Relaxed crystal structures

Li2SiSb (P4/mmm), relaxed in r2SCAN:
{"group": "P4/mmm", "cell": {"a": 4.09, "c": 4.23}, "sites": [["Li", "2e", 0, 0.5, 0.5], ["Si", "1a", 0, 0, 0], ["Sb", "1c", 0.5, 0.5, 0]]}

Li5SiSb4 (P4/m), relaxed in r2SCAN:
{"group": "P4/m", "cell": {"a": 6.815, "c": 4.331}, "sites": [["Li", "1d", 0.5, 0.5, 0.5], ["Li", "4k", 0.0934, 0.2853, 0.5], ["Si", "1a", 0, 0, 0], ["Sb", "4j", 0.3808, 0.1906, 0]]}

Li5SiSb4 (C2/m), relaxed in r2SCAN:
{"group": "C2/m", "cell": {"a": 13.687, "b": 8.667, "c": 9.715, "beta": 135}, "sites": [["Li", "4e", 0.25, 0.25, 0], ["Li", "8j", 0.0617, 0.2464, 0.2164], ["Li", "8j", 0.1531, 0.2494, 0.5913], ["Si", "4i", 0.2583, 0, 0.5104], ["Sb", "4i", 0.0507, 0, 0.7047], ["Sb", "4i", 0.1459, 0, 0.105], ["Sb", "4i", 0.334, 0, 0.8646], ["Sb", "4i", 0.4747, 0, 0.3205]]}

Mg5SiSb (P4/mmm), relaxed in r2SCAN:
{"group": "P4/mmm", "cell": {"a": 4.43, "c": 7.969}, "sites": [["Mg", "1a", 0, 0, 0], ["Mg", "4i", 0, 0.5, 0.2948], ["Sb", "1c", 0.5, 0.5, 0], ["Si", "1b", 0, 0, 0.5]]}

Mg3Sb (Pm-3m), no spin, relaxed in r2SCAN:
{"group": "Pm-3m", "cell": {"a": 4.472}, "sites": [["Sb", "1a", 0, 0, 0], ["Mg", "3c", 0, 0.5, 0.5]]}

Li4SiSb3 (Im-3m), relaxed in r2SCAN:
{"group": "Im-3m", "cell": {"a": 6.791}, "sites": [["Li", "8c", 0.25, 0.25, 0.25], ["Si", "2a", 0, 0, 0], ["Sb", "6b", 0, 0.5, 0.5]]}
